Relaxed surfaces of WC4Ti4 (I4/m)

Miller indices refer to the conventional cell with roughly a = 6.8 Å, c = 4.3 Å. A slab's termination, or an adsorbate's site, needn't be the most stable one. Unless it was free, the lattice is the bulk crystal's, which may come from another functional.

A (001) slab (20 C, 20 Ti and 5 W atoms), relaxed in r2SCAN:
45
Lattice="6.7869 0 0 0 6.7869 0 0 0 23.4556" pbc="T T F"
C 2.017 0.687 7.292
C 6.1 2.017 7.292
C 0.687 4.769 7.292
C 4.769 6.1 7.292
W 0 0 7.5
Ti 4.134 1.248 7.466
Ti 1.248 2.653 7.466
Ti 5.539 4.134 7.466
Ti 2.653 5.539 7.466
W 3.393 3.393 9.461
Ti 2.082 0.718 9.569
C 4.062 1.362 9.553
Ti 6.069 2.082 9.569
C 1.362 2.725 9.553
C 5.425 4.062 9.553
Ti 0.718 4.705 9.569
C 2.725 5.425 9.553
Ti 4.705 6.069 9.569
W 0 0 11.728
C 2.017 0.661 11.728
Ti 4.118 1.295 11.728
C 6.126 2.017 11.728
Ti 1.295 2.669 11.728
Ti 5.492 4.118 11.728
C 0.661 4.77 11.728
Ti 2.669 5.492 11.728
C 4.77 6.126 11.728
Ti 2.082 0.718 13.887
C 4.062 1.362 13.902
Ti 6.069 2.082 13.887
C 1.362 2.725 13.902
C 5.425 4.062 13.902
Ti 0.718 4.705 13.887
C 2.725 5.425 13.902
Ti 4.705 6.069 13.887
W 3.393 3.393 13.994
W 0 0 15.955
Ti 4.134 1.248 15.989
Ti 1.248 2.653 15.989
Ti 5.539 4.134 15.989
Ti 2.653 5.539 15.989
C 2.017 0.687 16.164
C 6.1 2.017 16.164
C 0.687 4.769 16.164
C 4.769 6.1 16.164

A (130) slab (20 C, 20 Ti and 5 W atoms), relaxed in r2SCAN:
45
Lattice="4.3578 0 0 2.1789 10.7311 0 0 0 23.4928" pbc="T T F"
C 2.179 10.608 7.314
C 2.179 2.127 7.427
C 4.358 4.304 7.39
C 2.179 6.563 7.356
Ti 4.358 2.17 7.536
Ti 2.179 4.241 7.54
Ti 4.358 6.337 7.522
Ti 2.179 0.101 7.556
W 2.179 8.592 7.65
C 2.179 0.024 9.604
W 2.179 2.145 9.609
C 2.179 4.268 9.577
Ti 4.358 4.349 9.628
Ti 2.179 6.426 9.584
C 4.358 6.418 9.602
C 2.179 8.597 9.598
Ti 2.179 10.714 9.625
Ti 4.358 8.556 9.704
Ti 2.179 0.024 11.675
C 2.179 2.161 11.727
Ti 2.179 4.21 11.71
C 4.358 4.311 11.74
W 4.358 6.439 11.746
Ti 4.358 2.122 11.817
C 4.358 8.567 11.752
Ti 2.179 8.667 11.783
C 2.179 10.717 11.766
Ti 4.358 4.321 13.789
W 0 0.001 13.884
C 4.358 2.123 13.889
Ti 2.179 2.163 13.868
C 2.179 4.28 13.895
Ti 2.179 6.451 13.909
C 4.358 6.459 13.891
Ti 4.358 8.529 13.865
C 2.179 8.61 13.915
W 2.179 4.285 15.843
Ti 4.358 2.045 15.937
Ti 4.358 6.54 15.971
Ti 2.179 8.636 15.953
Ti 4.358 10.707 15.957
C 4.358 0.02 16.066
C 2.179 6.314 16.136
C 4.358 8.574 16.103
C 2.179 2.27 16.179

A (101) slab (12 C, 12 Ti and 3 W atoms), relaxed in r2SCAN:
27
Lattice="5.2706 0 0 0.9008 5.193 0 0 0 24.946" pbc="T T F"
Ti 3.682 4.781 7.538
C 5.333 3.687 7.766
Ti 1.689 2.405 8.23
C 3.527 1.155 8.4
W 0.034 0.005 8.786
C 2.658 3.987 9.132
Ti 4.361 2.723 9.467
C 0.88 1.621 9.908
Ti 2.559 0.451 10.307
Ti 1.834 3.229 11.047
C 3.498 2.075 11.382
Ti 5.255 0.942 11.769
C 2.645 4.866 12.123
W 4.37 3.677 12.473
C 0.824 2.488 12.823
Ti 2.584 1.219 13.177
C 4.341 0.086 13.564
Ti 1.635 4.125 13.899
Ti 5.28 1.71 14.639
C 1.689 0.54 15.038
Ti 4.378 4.631 15.479
C 0.811 3.368 15.814
W 2.535 2.156 16.16
C 4.312 1.006 16.546
Ti 1.78 4.949 16.716
C 3.407 3.667 17.18
Ti 5.058 2.573 17.408

A (213) slab (32 C, 32 Ti and 8 W atoms), relaxed in r2SCAN:
72
Lattice="5.2706 0 0 0.9008 14.5333 0 0 0 26.4616" pbc="T T F"
Ti 3.849 13.922 7.527
C 5.408 12.849 8.026
C 3.75 1.071 8.062
W 0.164 0.024 8.695
Ti 4.517 2.746 8.781
Ti 2.794 8.813 8.814
Ti 1.753 11.716 8.786
C 2.753 13.476 9.22
C 0.92 1.894 9.284
C 4.44 7.804 9.302
C 3.558 10.541 9.26
Ti 2.623 0.862 9.944
W 5.318 9.52 9.911
Ti 4.417 12.326 9.892
Ti 0.779 6.663 10.069
Ti 1.738 3.661 10.167
C 2.603 5.491 10.549
C 1.758 8.423 10.548
C 3.504 2.654 10.592
C 0.912 11.364 10.605
W 4.318 4.486 11.213
Ti 3.444 7.272 11.186
Ti 5.269 1.603 11.346
Ti 2.579 10.336 11.283
Ti 1.853 13.203 11.319
C 5.222 6.322 11.888
C 3.511 12.17 11.926
C 1.759 0.513 11.961
C 0.837 3.409 11.959
Ti 2.605 2.268 12.604
Ti 1.624 5.294 12.582
Ti 0.924 8.179 12.586
Ti 5.261 11.168 12.576
W 4.379 13.995 12.557
C 2.582 7.143 13.199
C 1.74 10.027 13.235
C 0.828 12.931 13.227
C 4.356 1.282 13.262
Ti 0.743 0.246 13.876
Ti 5.314 3.131 13.879
Ti 4.333 6.157 13.858
W 3.46 8.963 13.904
Ti 2.578 11.791 13.886
C 0.831 5.016 14.503
C 5.179 7.912 14.501
C 4.328 10.788 14.536
C 1.716 2.103 14.574
Ti 1.669 6.822 15.115
Ti 0.715 9.755 15.143
W 2.62 3.939 15.249
Ti 5.26 12.622 15.179
Ti 3.494 1.153 15.275
C 5.18 0.002 15.913
C 4.335 2.934 15.913
C 3.434 5.771 15.869
C 1.656 11.595 15.856
Ti 5.2 4.764 16.295
Ti 0.888 1.762 16.393
Ti 4.315 7.563 16.517
Ti 3.422 10.632 16.569
W 2.52 13.438 16.551
C 2.498 0.621 17.159
C 0.747 6.531 17.178
C 5.086 9.482 17.241
C 4.281 12.417 17.202
Ti 5.044 14.145 17.648
Ti 2.421 5.679 17.681
Ti 0.815 11.242 17.676
W 1.503 8.401 17.766
C 3.188 7.354 18.4
C 2.431 10.109 18.436
Ti 3.99 9.036 18.934

A (100) slab (12 C, 12 Ti and 3 W atoms), relaxed in r2SCAN:
27
Lattice="4.3578 0 0 0 6.7869 0 0 0 24.2849" pbc="T T F"
C 0 6.324 7.388
Ti 2.179 6.262 7.473
C 2.179 1.473 8.04
Ti 0 1.322 8.177
W 2.179 3.29 8.944
C 2.179 5.366 9.295
Ti 0 5.476 9.403
C 0 0.64 10.113
Ti 2.179 0.656 10.146
C 2.179 2.708 10.79
Ti 0 2.658 10.866
Ti 2.179 4.714 11.427
C 0 4.777 11.455
W 0 0 12.142
C 0 2.01 12.83
Ti 2.179 2.073 12.858
Ti 0 4.129 13.419
C 2.179 4.079 13.495
Ti 2.179 6.131 14.139
C 0 6.147 14.172
Ti 0 1.31 14.882
C 2.179 1.421 14.99
W 2.179 3.497 15.341
Ti 0 5.465 16.108
C 2.179 5.314 16.245
Ti 2.179 0.525 16.812
C 0 0.463 16.896
